Relaxed crystal structures

Ni3InIO8 (P-1), relaxed in r2SCAN+U:
{"group": "P-1", "cell": {"a": 5.969, "b": 6.041, "c": 10.949, "alpha": 74.59, "beta": 75.07, "gamma": 60.44}, "sites": [["Ni", "2i", 0.2475, 0.2549, 0.7498], ["Ni", "2i", 0.2465, 0.7489, 0.7469], ["Ni", "2i", 0.248, 0.7465, 0.2466], ["In", "1a", 0, 0, 0], ["In", "1h", 0.5, 0.5, 0.5], ["I", "2i", 0.2594, 0.2396, 0.2493], ["O", "2i", 0.0933, 0.6614, 0.1294], ["O", "2i", 0.0965, 0.1336, 0.6693], ["O", "2i", 0.1279, 0.0932, 0.1462], ["O", "2i", 0.1674, 0.5879, 0.6307], ["O", "2i", 0.3784, 0.9041, 0.3535], ["O", "2i", 0.3801, 0.3913, 0.3512], ["O", "2i", 0.3998, 0.3711, 0.8325], ["O", "2i", 0.4006, 0.8813, 0.8495]]}

HgNi3XeO8 (R-3m), relaxed in r2SCAN+U:
{"group": "R-3m", "cell": {"a": 6.044, "c": 17.647}, "sites": [["Hg", "3a", 0, 0, 0], ["Xe", "3b", 0, 0, 0.5], ["Ni", "9d", 0.5, 0, 0.5], ["O", "6c", 0, 0, 0.1124], ["O", "18h", 0.4824, 0.5176, 0.108]]}

Ni3BIO8 (R-3m), relaxed in r2SCAN+U:
{"group": "R-3m", "cell": {"a": 5.978, "c": 15.419}, "sites": [["B", "3a", 0, 0, 0], ["I", "3b", 0, 0, 0.5], ["Ni", "9d", 0.5, 0, 0.5], ["O", "6c", 0, 0, 0.082], ["O", "18h", 0.4906, 0.5094, 0.1019]]}

Ni3BBrO8 (R-3m), relaxed in r2SCAN+U:
{"group": "R-3m", "cell": {"a": 5.837, "c": 15.463}, "sites": [["B", "3a", 0, 0, 0], ["Br", "3b", 0, 0, 0.5], ["Ni", "9d", 0.5, 0, 0.5], ["O", "6c", 0, 0, 0.0817], ["O", "18h", 0.4855, 0.5145, 0.1027]]}

Ni3Sb2O8 (Cm), relaxed in r2SCAN+U:
{"group": "Cm", "cell": {"a": 10.312, "b": 5.924, "c": 6.376, "beta": 122.94}, "sites": [["Ni", "2a", 0, 0, 0], ["Ni", "4b", 0.2496, 0.2481, 0.0039], ["Sb", "2a", 0.5051, 0, 0.0163], ["Sb", "2a", 0.9923, 0, 0.4756], ["O", "2a", 0.2338, 0, 0.1699], ["O", "2a", 0.2767, 0, 0.811], ["O", "2a", 0.7438, 0, 0.2301], ["O", "2a", 0.7686, 0, 0.844], ["O", "4b", 0.0246, 0.2606, 0.8197], ["O", "4b", 0.483, 0.2513, 0.2183]]}

CdNi3XeO8 (R-3m), relaxed in r2SCAN+U:
{"group": "R-3m", "cell": {"a": 6.046, "c": 17.591}, "sites": [["Cd", "3a", 0, 0, 0], ["Xe", "3b", 0, 0, 0.5], ["Ni", "9d", 0.5, 0, 0.5], ["O", "6c", 0, 0, 0.1131], ["O", "18h", 0.4818, 0.5182, 0.1074]]}

Ni3InIO8 (R-3m), relaxed in r2SCAN+U:
{"group": "R-3m", "cell": {"a": 5.994, "c": 17.663}, "sites": [["In", "3a", 0, 0, 0], ["I", "3b", 0, 0, 0.5], ["Ni", "9d", 0.5, 0, 0.5], ["O", "6c", 0, 0, 0.1078], ["O", "18h", 0.4872, 0.5128, 0.1077]]}
